Relaxed structures from a DFT study of SiMe3Cl adsorbed on fluorinated monoclinic HfO2(-111), with 18.3 F per nm²

They can include metastable forms and reference structures, such as a clean host or a free molecule. Learned potentials proposed many of the starting structures, and made any amorphous part.

A slab (C3ClF48H9Hf36O48Si), relaxed in r2SCAN+rVV10 with the first 48 atoms held:
146
Lattice="11.8704 0 0 -4.9449 11.0328 0 0 0 32" pbc="T T F"
F 9.338 1.95 5.002
F 3.736 5.632 5
F -1.868 9.308 5
F 0.893 5.012 5.549
F 6.496 1.331 5.55
F 7.156 8.689 5.55
F 2.478 2.905 5.79
F 8.741 6.584 5.793
F 3.136 10.257 5.793
F -0.059 2.375 5.91
F 6.208 6.051 5.912
F 0.603 9.726 5.913
F 7.902 3.656 6.112
F 2.297 7.333 6.113
F -3.308 11.009 6.113
F 10.588 0.273 6.436
F 4.982 3.952 6.436
F -0.624 7.63 6.437
O 4.238 0.622 6.831
Hf 9.644 2.478 6.787
O -1.368 4.301 6.831
Hf 4.039 6.155 6.787
O 4.898 7.978 6.832
Hf -1.566 9.832 6.787
Hf 6.326 0.195 7.047
Hf 0.721 3.875 7.045
Hf 6.986 7.552 7.046
Hf 3.796 2.488 7.232
Hf -1.809 6.166 7.234
Hf 4.457 9.844 7.234
F 8.348 0.873 7.5
F 2.743 4.551 7.499
F -2.862 8.229 7.502
Hf 0.484 0.349 7.714
Hf 6.749 4.027 7.713
Hf 1.143 7.705 7.713
F 1.806 2.053 7.871
O 5.873 2.157 7.941
F 8.072 5.729 7.873
O 0.267 5.835 7.941
F 2.467 9.407 7.875
O 6.533 9.512 7.942
O -0.677 2.062 8.205
O 5.588 5.74 8.205
O -0.017 9.419 8.206
O 8.494 3.226 8.455
O 2.889 6.904 8.455
O -2.716 10.583 8.455
O 3.809 2.916 9.173
O -1.798 6.599 9.205
O 4.471 10.272 9.154
O 6.631 0.198 9.468
O 0.99 3.919 9.516
O 7.247 7.498 9.471
O 0.195 0.277 9.802
O 6.474 3.918 9.812
O 0.886 7.61 9.815
Hf 5.502 1.96 10.079
Hf 6.207 9.303 10.056
O 4.236 0.409 10.211
Hf -0.147 5.697 10.166
Hf -0.282 2.33 10.314
O -1.419 4.112 10.277
Hf 5.975 5.986 10.274
O 4.863 7.763 10.262
Hf 0.361 9.662 10.285
Hf 8.531 3.459 10.496
O 4.016 5.361 10.536
Hf 2.936 7.149 10.494
Hf -2.689 10.827 10.521
O 9.636 1.67 10.579
O -1.542 9.048 10.57
Hf 8.366 0.095 10.681
Hf 2.729 3.794 10.707
Hf -2.849 7.507 10.807
O 1.737 1.871 10.974
O 8.008 5.489 10.999
O 2.406 9.202 11.023
O -3.929 9.268 11.128
O 7.219 1.872 11.359
O 1.651 5.62 11.395
O 4.472 2.862 11.642
O 5.074 10.118 11.59
O -1.097 6.613 11.757
O -0.206 2.722 12.356
O 6.014 6.31 12.353
O 0.383 9.876 12.395
O 2.848 0.269 12.524
O 8.836 3.617 12.597
O 3.277 7.38 12.662
F 0.116 0.182 12.777
O 2.398 3.62 12.857
O 8.611 7.195 12.879
O 3.104 10.947 12.866
Hf 1.472 1.703 13.108
Hf 7.768 5.407 13.064
Hf 2.151 9.14 13.11
F 6.398 3.646 13.292
F 0.853 7.406 13.401
F 6.379 8.72 13.388
Hf 5.206 10.624 13.489
F 5.498 1.359 13.583
Hf 7.708 1.895 13.587
Hf 4.353 3.239 13.574
F 0.019 5.025 13.587
Hf 2.103 5.626 13.619
O 4.144 5.176 13.769
Hf -1.318 7.058 13.819
O 9.736 1.478 13.875
Hf 4.998 7.028 13.996
Hf -0.828 10.637 13.979
Hf -1.34 3.349 14.067
O -1.829 8.95 14.189
F -2.31 5.293 14.253
F 4.039 9.119 14.343
F 3.131 1.887 14.479
F 0.373 2.218 14.721
F 6.568 5.755 14.696
F 1.079 9.654 14.727
F -3.214 10.928 14.706
F 8.357 3.312 14.926
F 3.124 6.947 15.053
Hf -3.905 9.024 15.109
F 7.377 0.95 15.216
F 6.293 10.4 15.199
F 1.93 4.646 15.26
F -3.112 7.236 15.42
F -0.387 6.796 15.474
F 6.093 7.907 15.571
F 4.236 0.064 15.835
F -1.106 3.739 15.908
Cl 5.243 3.276 16.069
H 1.712 2.779 16.731
F -3.659 9.398 16.912
H 2.549 1.226 17.01
C 2.353 2.22 17.41
H 3.086 5.403 17.457
Si 3.902 3.119 17.823
C 3.651 4.901 18.245
H 1.808 2.101 18.354
H 4.597 5.423 18.395
H 5.231 1.196 18.547
C 5.019 2.184 18.961
H 5.965 2.703 19.124
H 3.07 4.978 19.168
H 4.53 2.05 19.929

A slab (C3ClF48H9Hf36O48Si), relaxed in r2SCAN+rVV10 with the first 48 atoms held:
146
Lattice="11.8704 0 0 -4.9449 11.0328 0 0 0 32" pbc="T T F"
F 9.338 1.95 5.002
F 3.736 5.632 5
F -1.868 9.308 5
F 0.893 5.012 5.549
F 6.496 1.331 5.55
F 7.156 8.689 5.55
F 2.478 2.905 5.79
F 8.741 6.584 5.793
F 3.136 10.257 5.793
F -0.059 2.375 5.91
F 6.208 6.051 5.912
F 0.603 9.726 5.913
F 7.902 3.656 6.112
F 2.297 7.333 6.113
F -3.308 11.009 6.113
F 10.588 0.273 6.436
F 4.982 3.952 6.436
F -0.624 7.63 6.437
O 4.238 0.622 6.831
Hf 9.644 2.478 6.787
O -1.368 4.301 6.831
Hf 4.039 6.155 6.787
O 4.898 7.978 6.832
Hf -1.566 9.832 6.787
Hf 6.326 0.195 7.047
Hf 0.721 3.875 7.045
Hf 6.986 7.552 7.046
Hf 3.796 2.488 7.232
Hf -1.809 6.166 7.234
Hf 4.457 9.844 7.234
F 8.348 0.873 7.5
F 2.743 4.551 7.499
F -2.862 8.229 7.502
Hf 0.484 0.349 7.714
Hf 6.749 4.027 7.713
Hf 1.143 7.705 7.713
F 1.806 2.053 7.871
O 5.873 2.157 7.941
F 8.072 5.729 7.873
O 0.267 5.835 7.941
F 2.467 9.407 7.875
O 6.533 9.512 7.942
O -0.677 2.062 8.205
O 5.588 5.74 8.205
O -0.017 9.419 8.206
O 8.494 3.226 8.455
O 2.889 6.904 8.455
O -2.716 10.583 8.455
O 3.815 2.915 9.166
O -1.793 6.585 9.18
O 4.47 10.266 9.176
O 6.604 0.205 9.488
O 0.995 3.881 9.477
O 7.268 7.566 9.499
O 0.215 0.245 9.817
O 6.475 3.928 9.816
O 0.868 7.605 9.818
Hf 5.51 1.971 10.088
Hf -0.098 5.648 10.1
Hf 6.145 9.339 10.112
O 4.203 0.422 10.255
Hf -0.298 2.308 10.288
O -1.391 4.096 10.275
Hf 5.978 5.997 10.306
O 4.865 7.777 10.266
Hf 0.369 9.67 10.299
O 9.622 1.688 10.509
Hf 8.527 3.471 10.512
O 4.036 5.362 10.548
Hf 2.925 7.148 10.515
O -1.585 9.036 10.537
Hf -2.673 10.829 10.498
Hf 8.36 0.131 10.735
Hf 2.745 3.805 10.704
Hf -2.855 7.464 10.723
O 1.757 1.85 10.978
O 8.023 5.524 10.991
O 2.423 9.205 10.982
O 7.242 1.906 11.347
O 1.646 5.576 11.331
O -3.968 9.258 11.366
O 4.424 2.847 11.629
O -1.171 6.519 11.669
O 5.113 10.246 11.661
O -0.296 2.482 12.345
O 0.404 9.963 12.336
O 6.04 6.313 12.355
O 2.601 0.033 12.608
O 8.907 3.725 12.593
O 3.288 7.397 12.612
O 2.361 3.604 12.834
F 6.401 3.755 12.916
O -3.218 7.266 12.87
F 0.822 7.43 12.902
O 3.01 10.982 12.866
Hf 1.463 1.76 13.07
Hf 7.752 5.425 13.101
Hf 2.131 9.123 13.067
F 0.158 0.006 13.182
F 5.47 1.229 13.323
F -0.085 4.837 13.29
F 6.131 8.681 13.426
Hf 4.416 3.276 13.567
Hf -1.118 6.941 13.62
Hf -3.588 9.248 13.593
Hf 7.498 1.935 13.739
Hf 1.96 5.573 13.728
Hf 5.036 10.663 13.669
O -1.548 8.832 13.796
O 4.055 5.165 13.874
O 9.554 1.533 13.957
Hf -1.421 3.316 14.038
Hf 4.864 7.013 14.05
Hf -0.751 10.673 14.062
F 3.225 1.797 14.37
F -2.323 5.463 14.365
F 3.833 9.153 14.385
F 0.352 2.206 14.69
F 6.598 5.816 14.697
F 0.964 9.458 14.683
F 8.226 3.471 14.869
F 0.352 6.433 14.934
F 2.793 6.996 14.938
F -2.826 10.635 14.925
F 5.739 2.887 15.012
F 7.335 0.785 15.237
F 1.9 4.381 15.213
F 7.88 8.262 15.165
F 5.968 10.465 15.335
F 4.542 0.167 15.839
F -1.186 3.772 15.858
F 5.18 7.495 15.853
Cl -1.424 7.684 16.667
H 7.197 6.388 16.93
H 7.427 9.37 17.298
H 8.437 5.276 17.55
C 7.848 6.167 17.774
Si -2.938 7.612 18.172
C -3.808 9.246 18.175
H -3.093 10.071 18.207
H 7.211 5.942 18.634
H 7.43 9.314 19.064
H -1.386 6.412 19.673
C -1.949 7.345 19.721
H -1.244 8.162 19.887
H -2.617 7.295 20.585

A slab (C3ClF48H9Hf36O48Si), relaxed in r2SCAN+rVV10 with the first 48 atoms held:
146
Lattice="11.8704 0 0 -4.9449 11.0328 0 0 0 32" pbc="T T F"
F 9.338 1.95 5.002
F 3.736 5.632 5
F -1.868 9.308 5
F 0.893 5.012 5.549
F 6.496 1.331 5.55
F 7.156 8.689 5.55
F 2.478 2.905 5.79
F 8.741 6.584 5.793
F 3.136 10.257 5.793
F -0.059 2.375 5.91
F 6.208 6.051 5.912
F 0.603 9.726 5.913
F 7.902 3.656 6.112
F 2.297 7.333 6.113
F -3.308 11.009 6.113
F 10.588 0.273 6.436
F 4.982 3.952 6.436
F -0.624 7.63 6.437
O 4.238 0.622 6.831
Hf 9.644 2.478 6.787
O -1.368 4.301 6.831
Hf 4.039 6.155 6.787
O 4.898 7.978 6.832
Hf -1.566 9.832 6.787
Hf 6.326 0.195 7.047
Hf 0.721 3.875 7.045
Hf 6.986 7.552 7.046
Hf 3.796 2.488 7.232
Hf -1.809 6.166 7.234
Hf 4.457 9.844 7.234
F 8.348 0.873 7.5
F 2.743 4.551 7.499
F -2.862 8.229 7.502
Hf 0.484 0.349 7.714
Hf 6.749 4.027 7.713
Hf 1.143 7.705 7.713
F 1.806 2.053 7.871
O 5.873 2.157 7.941
F 8.072 5.729 7.873
O 0.267 5.835 7.941
F 2.467 9.407 7.875
O 6.533 9.512 7.942
O -0.677 2.062 8.205
O 5.588 5.74 8.205
O -0.017 9.419 8.206
O 8.494 3.226 8.455
O 2.889 6.904 8.455
O -2.716 10.583 8.455
O 3.81 2.909 9.173
O -1.79 6.595 9.166
O 4.472 10.264 9.185
O 6.61 0.209 9.505
O 0.998 3.881 9.483
O 7.259 7.562 9.481
O 0.209 0.25 9.819
O 6.48 3.923 9.816
O 0.871 7.609 9.816
Hf 5.487 1.983 10.112
Hf -0.095 5.648 10.086
Hf 6.161 9.331 10.109
O -1.402 4.099 10.248
O 4.205 0.422 10.27
Hf -0.292 2.315 10.294
Hf 5.969 5.988 10.286
O 4.874 7.775 10.281
Hf 0.377 9.676 10.31
O 9.626 1.681 10.538
Hf 8.537 3.473 10.496
O 4.019 5.367 10.506
Hf 2.92 7.149 10.511
O -1.568 9.04 10.549
Hf -2.677 10.824 10.513
Hf 8.36 0.107 10.738
Hf 2.757 3.81 10.728
Hf -2.859 7.481 10.703
O 1.765 1.849 10.977
O 8.022 5.528 10.976
O 2.424 9.201 10.998
O 1.634 5.582 11.341
O -3.957 9.255 11.335
O 7.243 1.901 11.368
O -1.182 6.52 11.626
O 4.452 2.894 11.654
O 5.094 10.2 11.689
O -0.259 2.608 12.332
O 5.975 6.166 12.344
O 0.441 9.992 12.358
O 2.617 0.034 12.619
O 8.873 3.715 12.599
O 3.289 7.379 12.589
O -3.239 7.282 12.832
F 0.158 0.08 12.912
O 2.35 3.63 12.86
F 0.792 7.436 12.913
O 3.048 10.946 12.898
Hf 1.472 1.774 13.056
Hf 7.733 5.436 13.071
Hf 2.147 9.098 13.105
F 6.42 3.688 13.175
F -0.129 4.909 13.321
F 6.202 8.522 13.303
F 5.456 1.332 13.414
Hf 7.616 1.9 13.598
Hf -1.187 6.957 13.564
Hf 4.37 3.31 13.667
Hf 1.898 5.621 13.728
Hf -3.626 9.26 13.704
Hf 5.156 10.626 13.658
O 9.66 1.486 13.819
O -1.537 8.848 13.86
O 3.95 5.215 13.955
Hf 4.85 6.993 14.023
Hf -1.413 3.327 14.05
Hf -0.73 10.697 14.064
F 3.964 9.1 14.323
F 3.165 1.798 14.382
F -2.371 5.474 14.369
F 0.309 2.11 14.674
F 6.627 5.889 14.688
F 1.01 9.516 14.707
F 8.376 3.312 14.908
F 2.608 7.159 14.864
F -2.794 10.663 14.947
F 0.127 6.568 15.013
F 6.654 10.12 14.951
F 7.163 0.974 15.178
F 1.732 4.47 15.229
F 8.193 8.069 15.205
F 5.287 3.129 15.335
F -1.076 3.81 15.847
F 5.082 7.436 15.849
F 4.503 0.135 15.867
Cl 9.436 0.068 16.545
H 1.035 0.68 16.815
H 7.008 8.805 17.235
H 0.084 2.036 17.446
C 0.447 1.03 17.663
C 6.503 9.127 18.145
Si 5.992 10.901 18.071
H 5.647 8.47 18.303
H 1.117 1.091 18.526
H 7.195 8.996 18.982
H 9.645 1.433 19.479
C 9.996 0.405 19.578
H 4.186 10.797 19.756
H 10.644 0.351 20.457

A slab (C3ClF48H9Hf36O48Si), relaxed in r2SCAN+rVV10 with the first 48 atoms held:
146
Lattice="11.8704 0 0 -4.9449 11.0328 0 0 0 32" pbc="T T F"
F 9.338 1.95 5.002
F 3.736 5.632 5
F -1.868 9.308 5
F 0.893 5.012 5.549
F 6.496 1.331 5.55
F 7.156 8.689 5.55
F 2.478 2.905 5.79
F 8.741 6.584 5.793
F 3.136 10.257 5.793
F -0.059 2.375 5.91
F 6.208 6.051 5.912
F 0.603 9.726 5.913
F 7.902 3.656 6.112
F 2.297 7.333 6.113
F -3.308 11.009 6.113
F 10.588 0.273 6.436
F 4.982 3.952 6.436
F -0.624 7.63 6.437
O 4.238 0.622 6.831
Hf 9.644 2.478 6.787
O -1.368 4.301 6.831
Hf 4.039 6.155 6.787
O 4.898 7.978 6.832
Hf -1.566 9.832 6.787
Hf 6.326 0.195 7.047
Hf 0.721 3.875 7.045
Hf 6.986 7.552 7.046
Hf 3.796 2.488 7.232
Hf -1.809 6.166 7.234
Hf 4.457 9.844 7.234
F 8.348 0.873 7.5
F 2.743 4.551 7.499
F -2.862 8.229 7.502
Hf 0.484 0.349 7.714
Hf 6.749 4.027 7.713
Hf 1.143 7.705 7.713
F 1.806 2.053 7.871
O 5.873 2.157 7.941
F 8.072 5.729 7.873
O 0.267 5.835 7.941
F 2.467 9.407 7.875
O 6.533 9.512 7.942
O -0.677 2.062 8.205
O 5.588 5.74 8.205
O -0.017 9.419 8.206
O 8.494 3.226 8.455
O 2.889 6.904 8.455
O -2.716 10.583 8.455
O 3.811 2.909 9.17
O -1.792 6.594 9.168
O 4.473 10.266 9.181
O 6.608 0.206 9.493
O 0.996 3.879 9.475
O 7.258 7.564 9.48
O 0.21 0.25 9.818
O 6.477 3.923 9.816
O 0.87 7.606 9.814
Hf 5.502 1.974 10.093
Hf -0.101 5.649 10.086
Hf 6.161 9.33 10.102
O 4.21 0.421 10.269
Hf -0.293 2.312 10.296
O -1.398 4.098 10.253
Hf 5.97 5.989 10.292
O 4.87 7.775 10.278
Hf 0.371 9.668 10.3
O 9.631 1.684 10.537
Hf 8.533 3.473 10.509
O 4.022 5.36 10.522
Hf 2.922 7.144 10.511
O -1.576 9.042 10.537
Hf -2.68 10.827 10.514
Hf 8.353 0.122 10.733
Hf 2.739 3.808 10.713
Hf -2.864 7.487 10.708
O 1.761 1.852 10.985
O 8.019 5.533 10.973
O 2.424 9.196 10.989
O 1.635 5.578 11.33
O -3.962 9.26 11.337
O 7.249 1.9 11.355
O 4.434 2.875 11.635
O -1.176 6.532 11.632
O 5.09 10.209 11.675
O -0.251 2.594 12.343
O 5.984 6.204 12.347
O 0.409 9.924 12.35
O 2.642 0.052 12.61
O 8.912 3.751 12.598
O 3.298 7.379 12.609
O -3.239 7.29 12.836
F 0.161 0.079 12.912
O 2.366 3.628 12.854
F 0.819 7.403 12.932
O 3.023 10.951 12.864
F 6.437 3.718 12.962
Hf 1.484 1.769 13.08
Hf 7.747 5.443 13.073
Hf 2.15 9.102 13.085
F 5.468 1.24 13.306
F -0.117 4.904 13.324
F 6.166 8.532 13.297
Hf 4.433 3.288 13.584
Hf -1.171 6.951 13.572
Hf 5.125 10.635 13.624
Hf 7.528 1.893 13.692
Hf -3.67 9.25 13.74
O 9.606 1.487 13.836
Hf 1.914 5.588 13.752
O -1.576 8.829 13.917
Hf -1.419 3.308 14.031
O 3.995 5.159 13.981
Hf 4.854 6.977 14.035
Hf -0.747 10.662 14.037
F 3.23 1.832 14.385
F -2.372 5.497 14.383
F 3.927 9.148 14.367
F 0.308 2.094 14.684
F 6.605 5.811 14.689
F 0.983 9.454 14.687
F 8.332 3.327 14.906
F 2.693 7.074 14.912
F 6.588 10.134 14.945
F -2.829 10.704 14.922
F 5.714 2.901 15.047
F 0.155 6.557 15.02
F 7.252 0.756 15.179
F 1.738 4.436 15.245
F 8.105 8.06 15.22
F 4.542 0.152 15.825
F -1.089 3.83 15.815
F 5.16 7.488 15.833
Cl 9.79 0.407 16.75
H 1.974 9.484 16.781
H 6.524 1.357 17.442
H 3.373 8.572 17.383
C 2.619 9.317 17.643
Si 3.393 10.901 18.206
C 7.137 1.272 18.34
H 1.999 8.907 18.444
H 7.653 2.22 18.503
H 6.47 1.101 19.19
H 5.137 9.891 19.631
C 4.394 10.681 19.754
H 9.861 0.568 20.024
H 3.742 10.406 20.587

A slab (F48Hf36O48), relaxed in r2SCAN+rVV10 with the first 48 atoms held:
132
Lattice="11.8704 0 0 -4.9449 11.0328 0 0 0 28" pbc="T T F"
F 9.338 1.95 5.002
F 3.736 5.632 5
F -1.868 9.308 5
F 6.496 1.331 5.55
F 0.893 5.012 5.549
F 7.156 8.689 5.55
F 2.478 2.905 5.79
F 8.741 6.584 5.793
F 3.136 10.257 5.793
F -0.059 2.375 5.91
F 6.208 6.051 5.912
F 0.603 9.726 5.913
F 7.902 3.656 6.112
F 2.297 7.333 6.113
F -3.308 11.009 6.113
F 10.588 0.273 6.436
F 4.982 3.952 6.436
F -0.624 7.63 6.437
O 4.238 0.622 6.831
Hf 9.644 2.478 6.787
O -1.368 4.301 6.831
Hf 4.039 6.155 6.787
O 4.898 7.978 6.832
Hf -1.566 9.832 6.787
Hf 6.326 0.195 7.047
Hf 0.721 3.875 7.045
Hf 6.986 7.552 7.046
Hf 3.796 2.488 7.232
Hf -1.809 6.166 7.234
Hf 4.457 9.844 7.234
F 8.348 0.873 7.5
F 2.743 4.551 7.499
F -2.862 8.229 7.502
Hf 0.484 0.349 7.714
Hf 6.749 4.027 7.713
Hf 1.143 7.705 7.713
F 1.806 2.053 7.871
O 5.873 2.157 7.941
F 8.072 5.729 7.873
O 0.267 5.835 7.941
F 2.467 9.407 7.875
O 6.533 9.512 7.942
O -0.677 2.062 8.205
O 5.588 5.74 8.205
O -0.017 9.419 8.206
O 8.494 3.226 8.455
O 2.889 6.904 8.455
O -2.716 10.583 8.455
O 3.806 2.906 9.167
O -1.801 6.601 9.204
O 4.467 10.265 9.156
O 6.635 0.191 9.465
O 0.974 3.912 9.501
O 7.245 7.498 9.473
O 0.196 0.278 9.802
O 6.474 3.913 9.808
O 0.884 7.612 9.814
Hf 5.515 1.95 10.056
Hf 6.211 9.302 10.054
O 4.242 0.411 10.216
Hf -0.154 5.699 10.167
Hf -0.288 2.323 10.327
O -1.422 4.11 10.3
Hf 5.969 5.982 10.274
O 4.87 7.759 10.282
Hf 0.364 9.655 10.293
Hf 8.527 3.458 10.5
O 4.007 5.355 10.517
Hf 2.934 7.142 10.497
Hf -2.686 10.839 10.526
O 9.626 1.669 10.58
O -1.541 9.057 10.58
Hf 8.366 0.087 10.688
Hf 2.704 3.8 10.677
Hf -2.849 7.51 10.808
O 1.734 1.874 10.978
O 8.003 5.491 10.993
O 2.418 9.189 11.032
O -3.924 9.276 11.127
O 7.204 1.864 11.369
O 1.642 5.617 11.375
O 4.493 2.906 11.598
O 5.084 10.135 11.579
O -1.105 6.621 11.75
O -0.207 2.698 12.376
O 5.974 6.221 12.37
O 0.4 9.864 12.397
O 2.886 0.329 12.545
O 8.791 3.605 12.607
O 3.297 7.34 12.667
F 0.149 0.154 12.792
O 2.402 3.626 12.82
O 8.594 7.185 12.871
O 3.106 10.928 12.879
Hf 1.469 1.707 13.146
Hf 7.754 5.404 13.059
Hf 2.16 9.108 13.121
F 6.319 8.662 13.348
F 0.857 7.387 13.378
Hf 4.35 3.202 13.487
F 6.401 3.602 13.507
Hf 5.221 10.589 13.484
F 5.457 1.361 13.573
Hf 7.741 1.871 13.592
F -0.002 5.018 13.55
Hf 2.093 5.6 13.648
Hf -1.324 7.037 13.819
O 9.755 1.442 13.87
O 4.151 5.109 13.904
Hf 4.992 6.995 14.029
Hf -0.815 10.61 13.986
Hf -1.336 3.334 14.117
F -2.323 5.278 14.245
O -1.832 8.933 14.181
F 4.033 9.109 14.357
F 3.128 2.012 14.556
F 6.59 5.757 14.72
F 1.086 9.627 14.731
F -3.169 10.933 14.715
F 0.355 2.182 14.753
F 8.485 3.238 14.967
F 3.096 6.949 15.046
Hf -3.873 9.023 15.147
F 7.279 1.015 15.229
F 6.333 10.375 15.181
F 1.843 4.636 15.257
F -3.092 7.221 15.412
F -0.365 6.792 15.453
F 6.117 7.912 15.565
F 4.274 0.125 15.796
F -1.028 3.82 15.91
F -3.599 9.38 16.936
